Relaxed structures: amorphous AlHoO3 on GaN

The learned potential PET-MAD made the insulator by melting and quenching. DFT then relaxed each cell, the stacks only partly.

A periodic stack with two interfaces, and hydrogen caps where the channel is cut (Al23Ga120H18Ho23N120O78), relaxed in r2SCAN:
382
Lattice="9.5674 5.5237 0 -9.5674 5.5237 0 0 0 46.705" pbc="T T T"
Ga 3.208 5.551 0.002
Ga -4.654 8.312 0.013
Ga 1.431 8.255 -0.003
Ga -1.397 8.304 0.09
Ga 0.036 5.469 0.213
Ga -6.321 5.502 0.257
N 0.041 1.875 0.549
N -4.687 4.625 0.544
N -3.184 1.843 0.578
N -7.964 4.608 0.574
N 4.814 4.637 0.621
N 8.002 4.63 0.625
N -6.303 7.364 0.588
N -3.062 7.408 0.65
N 3.141 7.427 0.558
N -1.582 4.571 0.686
N 1.677 4.562 0.702
N 0.031 7.278 0.85
Ga -3.183 1.84 2.537
Ga -0.002 1.854 2.532
Ga 3.181 7.376 2.548
Ga 3.194 1.862 2.6
Ga -4.747 4.592 2.573
Ga -1.6 4.59 2.601
Ga 1.611 4.597 2.619
Ga 4.792 4.616 2.573
Ga 7.967 4.612 2.578
Ga -3.166 7.365 2.588
Ga 1.577 10.12 2.596
Ga 0.001 7.356 2.71
N 0 0 3.237
N -4.784 2.762 3.237
N -1.595 2.762 3.237
N 1.595 2.762 3.237
N 4.784 2.762 3.237
N -6.378 5.524 3.237
N -3.189 5.524 3.237
N 0 5.524 3.237
N 3.189 5.524 3.237
N 6.378 5.524 3.237
N -1.595 8.286 3.237
N 1.595 8.286 3.237
Ga 0 0 5.194
Ga -4.784 2.762 5.194
Ga -1.595 2.762 5.194
Ga 1.595 2.762 5.194
Ga 4.784 2.762 5.194
Ga -6.378 5.524 5.194
Ga -3.189 5.524 5.194
Ga 0 5.524 5.194
Ga 3.189 5.524 5.194
Ga 6.378 5.524 5.194
Ga -1.595 8.286 5.194
Ga 1.595 8.286 5.194
N -3.189 1.841 5.835
N 0 1.841 5.835
N 3.189 1.841 5.835
N -7.973 4.603 5.835
N -4.784 4.603 5.835
N -1.595 4.603 5.835
N 1.595 4.603 5.835
N 4.784 4.603 5.835
N 7.973 4.603 5.835
N -3.189 7.365 5.835
N 0 7.365 5.835
N 3.189 7.365 5.835
Ga -3.189 1.841 7.792
Ga 0 1.841 7.792
Ga 3.189 1.841 7.792
Ga -7.973 4.603 7.792
Ga -4.784 4.603 7.792
Ga -1.595 4.603 7.792
Ga 1.595 4.603 7.792
Ga 4.784 4.603 7.792
Ga 7.973 4.603 7.792
Ga -3.189 7.365 7.792
Ga 0 7.365 7.792
Ga 3.189 7.365 7.792
N 0 0 8.432
N -4.784 2.762 8.432
N -1.595 2.762 8.432
N 1.595 2.762 8.432
N 4.784 2.762 8.432
N -6.378 5.524 8.432
N -3.189 5.524 8.432
N 0 5.524 8.432
N 3.189 5.524 8.432
N 6.378 5.524 8.432
N -1.595 8.286 8.432
N 1.595 8.286 8.432
Ga 0 0 10.389
Ga -4.784 2.762 10.389
Ga -1.595 2.762 10.389
Ga 1.595 2.762 10.389
Ga 4.784 2.762 10.389
Ga -6.378 5.524 10.389
Ga -3.189 5.524 10.389
Ga 0 5.524 10.389
Ga 3.189 5.524 10.389
Ga 6.378 5.524 10.389
Ga -1.595 8.286 10.389
Ga 1.595 8.286 10.389
N -3.189 1.841 11.029
N 0 1.841 11.029
N 3.189 1.841 11.029
N -7.973 4.603 11.029
N -4.784 4.603 11.029
N -1.595 4.603 11.029
N 1.595 4.603 11.029
N 4.784 4.603 11.029
N 7.973 4.603 11.029
N -3.189 7.365 11.029
N 0 7.365 11.029
N 3.189 7.365 11.029
H -3.189 1.841 12.049
H 0 1.841 12.049
H 3.189 1.841 12.049
H -7.973 4.603 12.049
H -1.595 4.603 12.049
H 4.784 4.603 12.049
H -3.189 7.365 12.049
H 0 7.365 12.049
H 3.189 7.365 12.049
H -3.189 1.841 16.009
H 0 1.841 16.009
H 3.189 1.841 16.009
H -7.973 4.603 16.009
H -1.595 4.603 16.009
H 4.784 4.603 16.009
H -3.189 7.365 16.009
H 0 7.365 16.009
H 3.189 7.365 16.009
N -3.189 1.841 17.029
N 0 1.841 17.029
N 3.189 1.841 17.029
N -7.973 4.603 17.029
N -4.784 4.603 17.029
N -1.595 4.603 17.029
N 1.595 4.603 17.029
N 4.784 4.603 17.029
N 7.973 4.603 17.029
N -3.189 7.365 17.029
N 0 7.365 17.029
N 3.189 7.365 17.029
Ga 0 0 17.669
Ga -4.784 2.762 17.669
Ga -1.595 2.762 17.669
Ga 1.595 2.762 17.669
Ga 4.784 2.762 17.669
Ga -6.378 5.524 17.669
Ga -3.189 5.524 17.669
Ga 0 5.524 17.669
Ga 3.189 5.524 17.669
Ga 6.378 5.524 17.669
Ga -1.595 8.286 17.669
Ga 1.595 8.286 17.669
N 0 0 19.626
N -4.784 2.762 19.626
N -1.595 2.762 19.626
N 1.595 2.762 19.626
N 4.784 2.762 19.626
N -6.378 5.524 19.626
N -3.189 5.524 19.626
N 0 5.524 19.626
N 3.189 5.524 19.626
N 6.378 5.524 19.626
N -1.595 8.286 19.626
N 1.595 8.286 19.626
Ga -3.189 1.841 20.266
Ga 0 1.841 20.266
Ga 3.189 1.841 20.266
Ga -7.973 4.603 20.266
Ga -4.784 4.603 20.266
Ga -1.595 4.603 20.266
Ga 1.595 4.603 20.266
Ga 4.784 4.603 20.266
Ga 7.973 4.603 20.266
Ga -3.189 7.365 20.266
Ga 0 7.365 20.266
Ga 3.189 7.365 20.266
N -3.189 1.841 22.223
N 0 1.841 22.223
N 3.189 1.841 22.223
N -7.973 4.603 22.223
N -4.784 4.603 22.223
N -1.595 4.603 22.223
N 1.595 4.603 22.223
N 4.784 4.603 22.223
N 7.973 4.603 22.223
N -3.189 7.365 22.223
N 0 7.365 22.223
N 3.189 7.365 22.223
Ga 0 0 22.863
Ga -4.784 2.762 22.863
Ga -1.595 2.762 22.863
Ga 1.595 2.762 22.863
Ga 4.784 2.762 22.863
Ga -6.378 5.524 22.863
Ga -3.189 5.524 22.863
Ga 0 5.524 22.863
Ga 3.189 5.524 22.863
Ga 6.378 5.524 22.863
Ga -1.595 8.286 22.863
Ga 1.595 8.286 22.863
N 0 0 24.82
N -4.784 2.762 24.82
N -1.595 2.762 24.82
N 1.595 2.762 24.82
N 4.784 2.762 24.82
N -6.378 5.524 24.82
N -3.189 5.524 24.82
N 0 5.524 24.82
N 3.189 5.524 24.82
N 6.378 5.524 24.82
N -1.595 8.286 24.82
N 1.595 8.286 24.82
Ga 3.172 1.838 25.44
Ga -1.588 4.611 25.439
Ga 0.008 1.831 25.458
Ga -4.781 4.598 25.48
Ga 1.589 4.599 25.482
Ga 4.774 4.619 25.473
Ga 7.965 4.61 25.501
Ga -3.188 7.362 25.456
Ga 0.003 7.368 25.477
Ga 3.189 7.381 25.514
Ga 6.354 7.353 25.475
Ga 1.578 10.122 25.498
N -0.018 1.815 27.398
N 3.109 1.821 27.364
N -1.598 4.606 27.362
N 1.544 4.583 27.439
N 4.702 4.632 27.411
N 6.301 7.337 27.425
N -3.224 7.361 27.409
N -0.019 7.369 27.413
N -4.786 4.61 27.452
N 7.919 4.612 27.466
N 3.174 7.427 27.492
N 1.533 10.127 27.463
Ga -1.629 2.737 27.878
Ga 4.707 2.768 27.91
Ga -6.417 5.507 28.011
Ga -3.175 5.524 28.041
Ga -1.619 8.283 28.038
Ga 1.537 2.748 28.078
Ga -0.032 5.524 28.077
Ga 3.101 5.548 28.1
Ga -4.784 2.799 28.171
Ga 6.305 5.503 28.162
Ga 9.508 5.535 28.161
Ga 1.54 8.304 28.16
O -1.719 2.659 29.685
O 4.439 2.677 29.709
O -2.782 5.316 29.874
O -6.399 5.647 29.852
O -0.064 5.766 29.922
O 2.737 5.857 29.876
O -1.726 8.135 29.892
O 1.551 2.514 29.98
O 5.991 5.312 29.968
O 9.348 5.616 30.006
O 1.336 8.317 30.017
O -4.53 3.01 30.137
Al 3.116 1.809 30.408
Al -2.863 3.662 30.566
Al -1.579 6.507 30.731
Al 1.348 6.667 30.798
Ho -3.568 8.843 31.098
Ho -0.339 1.986 31.156
Ho 4.459 6.396 31.173
Ho -0.164 9.44 31.382
Ho -6.065 4.717 31.784
O -2.874 6.844 31.958
O -0.241 7.074 31.955
O -1.961 3.489 32.059
O -6 7.016 32.068
O 2.521 6.933 32.202
O 4.546 4.453 32.366
O -2.025 9.45 32.474
O -8.026 4.738 32.636
O -0.752 0.716 32.945
O 5.524 7.192 32.933
O -4.428 4.828 33.183
O 0.631 4.931 33.333
Ho 6.731 5.535 33.546
Al -3.472 6.29 33.488
Al -0.469 6.311 33.552
Ho 3.629 2.951 33.678
Al -8.828 5.803 33.812
O 1.456 1.949 33.854
Ho -3.05 3.323 33.97
Ho 2.437 6.21 34.182
Al 0.669 3.472 34.299
O -1.971 5.787 34.39
O -4.272 7.482 34.516
O 0.555 7.291 34.686
O -0.886 3.104 34.96
O 5.17 4.814 34.968
O 2.117 4.115 35.182
O 0.54 10.366 35.329
O 6.713 7.034 35.54
Al 0.197 8.631 35.812
O 3.608 6.826 36.04
O -3.774 4.076 36.147
Al 5.26 6.148 36.133
Ho -3.672 8.713 36.267
Al -1.386 2.176 36.371
O -1.446 8.423 36.468
Ho -2.068 5.221 36.836
O 1.441 8.575 37.125
O 3.996 3.245 37.312
Ho 2.054 3.935 37.331
O -0.822 0.846 37.404
O -0.864 3.476 37.499
O 5.962 5.263 37.464
Al 2.75 7.422 37.508
Al -4.734 4.033 37.634
Ho -8.326 5.293 37.646
O -6.081 5.215 37.687
O -3.337 7.074 37.85
O 2.046 5.952 38.221
O -0.708 6.423 38.153
O 1.736 1.982 38.257
Al -1.752 7.86 38.328
Al 7.407 5.592 38.354
O 4.122 8.098 38.391
Ho -5.56 7.063 38.601
O -3.39 4.323 38.778
O -1.488 9.574 38.823
Al 0.625 6.176 39.268
Ho -0.308 2.269 39.355
O 7.207 6.861 39.557
O -9.016 5.582 39.79
O 0.251 4.586 39.987
O -1.909 7.533 40.202
O 0.977 7.631 40.239
Ho -2.924 5.675 40.375
Ho 5.391 7.9 40.378
O -4.879 6.559 40.568
Ho -0.661 9.092 40.789
O -7.107 4.326 41.417
Al -8.304 5.709 41.391
O -4.289 4.228 41.503
O -0.319 2.514 41.644
O 3.578 7.243 41.648
Al 2.065 8.099 41.588
Al -0.087 4.25 41.689
Al -5.672 5.438 41.751
O -7.104 6.82 41.903
O -1.621 5.084 42.183
O -0.147 10.683 42.334
O 6.314 7.391 42.433
O 1.077 5.011 42.721
O 4.877 4.182 42.785
O 0.721 8.215 42.8
Ho -1.322 1.403 43.276
Ho 3.663 2.354 43.368
O -5.133 5.819 43.414
Ho 4.598 6.407 43.395
O -1.807 8.787 43.364
Ho -3.479 4.131 43.583
Ho -0.855 6.577 43.656
Al -0.151 9.518 43.807
Al 6.184 3.861 43.911
Al 1.628 4.739 44.328
O 6.41 5.438 44.736
O 4.761 8.267 44.74
O -1.727 2.901 44.755
O 1.985 3.045 44.795
O 9.459 5.529 44.782
O -2.564 5.773 44.845
O 3.073 5.603 44.859
O -4.322 8.289 44.938
O 0.289 5.514 45.13
O -0.038 8.426 45.319
Ga -0.006 0.039 46.597
Ga -1.596 2.801 46.569
Ga 1.663 2.775 46.636
Ga 6.412 5.539 46.611
Ga -3.032 5.61 46.603
Ga 4.787 8.276 46.558

A periodic stack with two interfaces, and hydrogen caps where the channel is cut (Al23Ga120H18Ho23N120O78), relaxed in r2SCAN:
382
Lattice="9.5674 5.5237 0 -9.5674 5.5237 0 0 0 46.171" pbc="T T T"
Ga -9.513 5.529 0.016
Ga 3.2 5.467 0.026
Ga 1.575 8.306 0.035
Ga 1.571 2.771 0.094
Ga -6.286 5.529 0.08
Ga 0.014 5.537 0.063
N 6.381 7.314 0.477
N 3.201 1.864 0.646
N -1.576 4.572 0.621
N 4.82 4.566 0.633
N -3.171 7.322 0.579
N 3.174 7.335 0.6
N -1.527 10.09 0.64
N -0.019 1.838 0.668
N -4.75 4.501 0.651
N -7.911 4.624 0.657
N 1.597 4.62 0.703
N 0.006 7.357 0.676
Ga 6.376 7.359 2.522
Ga -0.009 1.841 2.603
Ga 3.194 1.849 2.602
Ga -7.967 4.608 2.6
Ga -4.776 4.582 2.587
Ga -1.595 4.597 2.58
Ga 1.595 4.612 2.622
Ga 4.793 4.596 2.582
Ga -3.185 7.36 2.558
Ga -0.004 7.367 2.608
Ga 3.191 7.366 2.57
Ga -1.586 10.121 2.579
N 0 0 3.237
N -4.784 2.762 3.237
N -1.595 2.762 3.237
N 1.595 2.762 3.237
N 4.784 2.762 3.237
N -6.378 5.524 3.237
N -3.189 5.524 3.237
N 0 5.524 3.237
N 3.189 5.524 3.237
N 6.378 5.524 3.237
N -1.595 8.286 3.237
N 1.595 8.286 3.237
Ga 0 0 5.194
Ga -4.784 2.762 5.194
Ga -1.595 2.762 5.194
Ga 1.595 2.762 5.194
Ga 4.784 2.762 5.194
Ga -6.378 5.524 5.194
Ga -3.189 5.524 5.194
Ga 0 5.524 5.194
Ga 3.189 5.524 5.194
Ga 6.378 5.524 5.194
Ga -1.595 8.286 5.194
Ga 1.595 8.286 5.194
N -3.189 1.841 5.835
N 0 1.841 5.835
N 3.189 1.841 5.835
N -7.973 4.603 5.835
N -4.784 4.603 5.835
N -1.595 4.603 5.835
N 1.595 4.603 5.835
N 4.784 4.603 5.835
N 7.973 4.603 5.835
N -3.189 7.365 5.835
N 0 7.365 5.835
N 3.189 7.365 5.835
Ga -3.189 1.841 7.792
Ga 0 1.841 7.792
Ga 3.189 1.841 7.792
Ga -7.973 4.603 7.792
Ga -4.784 4.603 7.792
Ga -1.595 4.603 7.792
Ga 1.595 4.603 7.792
Ga 4.784 4.603 7.792
Ga 7.973 4.603 7.792
Ga -3.189 7.365 7.792
Ga 0 7.365 7.792
Ga 3.189 7.365 7.792
N 0 0 8.432
N -4.784 2.762 8.432
N -1.595 2.762 8.432
N 1.595 2.762 8.432
N 4.784 2.762 8.432
N -6.378 5.524 8.432
N -3.189 5.524 8.432
N 0 5.524 8.432
N 3.189 5.524 8.432
N 6.378 5.524 8.432
N -1.595 8.286 8.432
N 1.595 8.286 8.432
Ga 0 0 10.389
Ga -4.784 2.762 10.389
Ga -1.595 2.762 10.389
Ga 1.595 2.762 10.389
Ga 4.784 2.762 10.389
Ga -6.378 5.524 10.389
Ga -3.189 5.524 10.389
Ga 0 5.524 10.389
Ga 3.189 5.524 10.389
Ga 6.378 5.524 10.389
Ga -1.595 8.286 10.389
Ga 1.595 8.286 10.389
N -3.189 1.841 11.029
N 0 1.841 11.029
N 3.189 1.841 11.029
N -7.973 4.603 11.029
N -4.784 4.603 11.029
N -1.595 4.603 11.029
N 1.595 4.603 11.029
N 4.784 4.603 11.029
N 7.973 4.603 11.029
N -3.189 7.365 11.029
N 0 7.365 11.029
N 3.189 7.365 11.029
H -3.189 1.841 12.049
H 0 1.841 12.049
H 3.189 1.841 12.049
H -7.973 4.603 12.049
H -1.595 4.603 12.049
H 4.784 4.603 12.049
H -3.189 7.365 12.049
H 0 7.365 12.049
H 3.189 7.365 12.049
H -3.189 1.841 16.009
H 0 1.841 16.009
H 3.189 1.841 16.009
H -7.973 4.603 16.009
H -1.595 4.603 16.009
H 4.784 4.603 16.009
H -3.189 7.365 16.009
H 0 7.365 16.009
H 3.189 7.365 16.009
N -3.189 1.841 17.029
N 0 1.841 17.029
N 3.189 1.841 17.029
N -7.973 4.603 17.029
N -4.784 4.603 17.029
N -1.595 4.603 17.029
N 1.595 4.603 17.029
N 4.784 4.603 17.029
N 7.973 4.603 17.029
N -3.189 7.365 17.029
N 0 7.365 17.029
N 3.189 7.365 17.029
Ga 0 0 17.669
Ga -4.784 2.762 17.669
Ga -1.595 2.762 17.669
Ga 1.595 2.762 17.669
Ga 4.784 2.762 17.669
Ga -6.378 5.524 17.669
Ga -3.189 5.524 17.669
Ga 0 5.524 17.669
Ga 3.189 5.524 17.669
Ga 6.378 5.524 17.669
Ga -1.595 8.286 17.669
Ga 1.595 8.286 17.669
N 0 0 19.626
N -4.784 2.762 19.626
N -1.595 2.762 19.626
N 1.595 2.762 19.626
N 4.784 2.762 19.626
N -6.378 5.524 19.626
N -3.189 5.524 19.626
N 0 5.524 19.626
N 3.189 5.524 19.626
N 6.378 5.524 19.626
N -1.595 8.286 19.626
N 1.595 8.286 19.626
Ga -3.189 1.841 20.266
Ga 0 1.841 20.266
Ga 3.189 1.841 20.266
Ga -7.973 4.603 20.266
Ga -4.784 4.603 20.266
Ga -1.595 4.603 20.266
Ga 1.595 4.603 20.266
Ga 4.784 4.603 20.266
Ga 7.973 4.603 20.266
Ga -3.189 7.365 20.266
Ga 0 7.365 20.266
Ga 3.189 7.365 20.266
N -3.189 1.841 22.223
N 0 1.841 22.223
N 3.189 1.841 22.223
N -7.973 4.603 22.223
N -4.784 4.603 22.223
N -1.595 4.603 22.223
N 1.595 4.603 22.223
N 4.784 4.603 22.223
N 7.973 4.603 22.223
N -3.189 7.365 22.223
N 0 7.365 22.223
N 3.189 7.365 22.223
Ga 0 0 22.863
Ga -4.784 2.762 22.863
Ga -1.595 2.762 22.863
Ga 1.595 2.762 22.863
Ga 4.784 2.762 22.863
Ga -6.378 5.524 22.863
Ga -3.189 5.524 22.863
Ga 0 5.524 22.863
Ga 3.189 5.524 22.863
Ga 6.378 5.524 22.863
Ga -1.595 8.286 22.863
Ga 1.595 8.286 22.863
N 0 0 24.82
N -4.784 2.762 24.82
N -1.595 2.762 24.82
N 1.595 2.762 24.82
N 4.784 2.762 24.82
N -6.378 5.524 24.82
N -3.189 5.524 24.82
N 0 5.524 24.82
N 3.189 5.524 24.82
N 6.378 5.524 24.82
N -1.595 8.286 24.82
N 1.595 8.286 24.82
Ga -1.588 4.608 25.436
Ga 0.004 1.841 25.47
Ga 3.19 1.86 25.492
Ga -7.981 4.611 25.47
Ga -4.794 4.591 25.454
Ga 1.582 4.603 25.497
Ga 4.782 4.596 25.488
Ga 7.979 4.611 25.48
Ga -3.2 7.387 25.488
Ga -0.002 7.357 25.465
Ga 3.194 7.367 25.463
Ga 6.37 7.367 25.46
N -3.215 1.856 27.402
N -0.015 1.865 27.415
N -8.002 4.63 27.42
N -4.822 4.583 27.393
N -1.606 4.633 27.362
N 7.978 4.628 27.425
N -0.002 7.351 27.415
N 3.182 7.37 27.412
N 3.167 1.911 27.455
N 1.545 4.618 27.483
N 4.757 4.609 27.456
N -3.228 7.425 27.473
Ga -3.227 5.537 27.909
Ga -1.621 2.785 27.966
Ga 3.162 5.531 28.034
Ga -6.397 5.562 28.023
Ga 1.577 8.309 27.98
Ga -0.018 0.036 28.131
Ga 1.545 2.771 28.124
Ga -0.062 5.537 28.137
Ga 6.368 5.544 28.051
Ga -1.566 8.306 28.06
Ga 4.779 8.282 28.114
Ga 4.736 2.806 28.221
O -3.209 5.386 29.734
O -1.697 2.955 29.803
O -6.295 5.715 29.81
O 1.728 8.217 29.848
O 0.177 0.268 29.938
O 6.412 5.521 29.867
O 3.044 5.615 29.931
O -1.302 8.364 29.872
O 1.414 2.862 30.025
O -0.422 5.544 30.01
O 4.681 7.952 29.965
O 4.707 2.906 30.178
Al -1.851 4.581 30.479
Al 3.151 7.29 30.516
Al 0.443 1.682 30.943
Ho -4.583 6.239 31.076
Ho -2.802 9.265 31.075
Ho 6.659 7.199 31.225
Ho 2.72 4.015 31.308
Ho -7.51 4.615 31.258
Ho 0.079 7.421 31.307
O -5.537 4.68 32.118
O -2.797 7.294 32.112
O 2.386 7.309 32.084
O 1.449 0.927 32.214
O -0.807 2.114 32.186
O -2.467 4.29 32.151
O 0.136 9.35 32.265
O 7.159 5.332 32.498
O 1.018 4.841 32.602
O 5.349 7.3 32.977
Ho 9.233 5.634 33.346
O 3.77 4.322 33.355
Ho -0.731 4.034 33.459
Ho -4.371 3.801 33.636
Ho 2.269 6.182 33.913
Al -2.884 7.135 33.863
Ho 5.74 5.553 34.154
O -4.24 6.069 34.33
O -1.313 6.496 34.412
O -3.623 8.689 34.361
Al 4.229 3.179 34.681
O -6.303 4.304 34.728
O 2.935 1.939 34.86
O 1.041 7.673 34.948
O 0.003 2.624 35.031
Al -5.771 5.916 35.185
O 7.628 5.855 35.239
O 3.909 6.309 35.422
O 0.628 10.389 35.379
O -2.988 3.562 35.538
Al 1.882 9.112 35.53
Al 1.606 2.789 35.759
O 1.647 4.623 35.768
Al -0.573 7.323 35.873
Al -0.874 10.411 36.286
Ho -1.575 2.192 36.401
O 4.099 3.739 36.379
O -1.438 8.798 36.461
Al 3.179 5.25 36.585
O -5.404 5.785 36.9
O -1.756 6.237 37.061
O 2.533 8.866 37.187
Ho -3.267 4.796 37.333
O 1.534 2.252 37.431
O 0.495 7.203 37.416
O -0.745 0.503 37.639
Ho 0.226 5.099 37.715
O -1.526 3.551 38.126
Al -6.268 4.745 38.069
O 2.7 5.171 38.279
Al 0.774 0.942 38.429
Ho -2.208 8.058 38.438
Al 1.174 8.532 38.432
Ho 3.766 3.189 38.584
O -7.917 4.973 38.68
O 5.738 3.919 39.019
O -4.806 4.353 39.011
O -0.512 8.907 39.284
O 0.134 5.126 39.742
O -5.944 6.69 39.683
O -3.021 6.385 39.865
O 0.738 1.755 39.994
O 1.662 7.88 40.02
Al -4.638 5.605 40.277
Ho -0.794 3.345 40.471
Al 2.34 1.855 40.738
O 2.981 3.546 40.664
Ho 5.856 5.429 40.688
Ho 1.955 5.728 40.697
Al 0.212 8.576 40.861
O -2.395 1.629 41.517
Al -2.138 6.357 41.475
O -1.95 4.637 41.779
O 4.102 5.903 41.789
O -0.627 7.277 41.791
O 0.29 9.985 41.88
O 6.885 4.18 41.951
O -4.793 4.999 41.952
O 0.76 3.886 42.096
O -6.976 6.886 42.361
O -3.361 7.157 42.467
O 1.807 6.829 42.625
Ho -3.333 3.427 42.933
Ho 8.227 5.68 42.91
Ho 2.951 3.461 43.064
Ho -7.667 4.883 43.288
Al 3.454 6.662 43.291
Al -4.593 6.186 43.42
Al -2.993 8.692 43.432
Al 0.21 7.254 43.514
Al 0 3.936 43.674
O 4.515 7.906 44.091
O -1.44 2.929 44.177
O -4.683 8.131 44.222
O -1.45 8.089 44.249
O 6.677 4.904 44.323
O -3.399 5.156 44.325
O -0.052 5.615 44.339
O 0.261 0.2 44.371
O 3.313 5.285 44.372
O -6 5.636 44.445
O 1.266 8.475 44.405
O 1.372 3.122 44.485
Ga 4.733 8.21 46.021
Ga -1.568 2.745 46.094
Ga -3.18 5.445 46.131
Ga 6.428 5.41 46.084
Ga -4.767 8.262 46.138
Ga -1.545 8.259 46.117
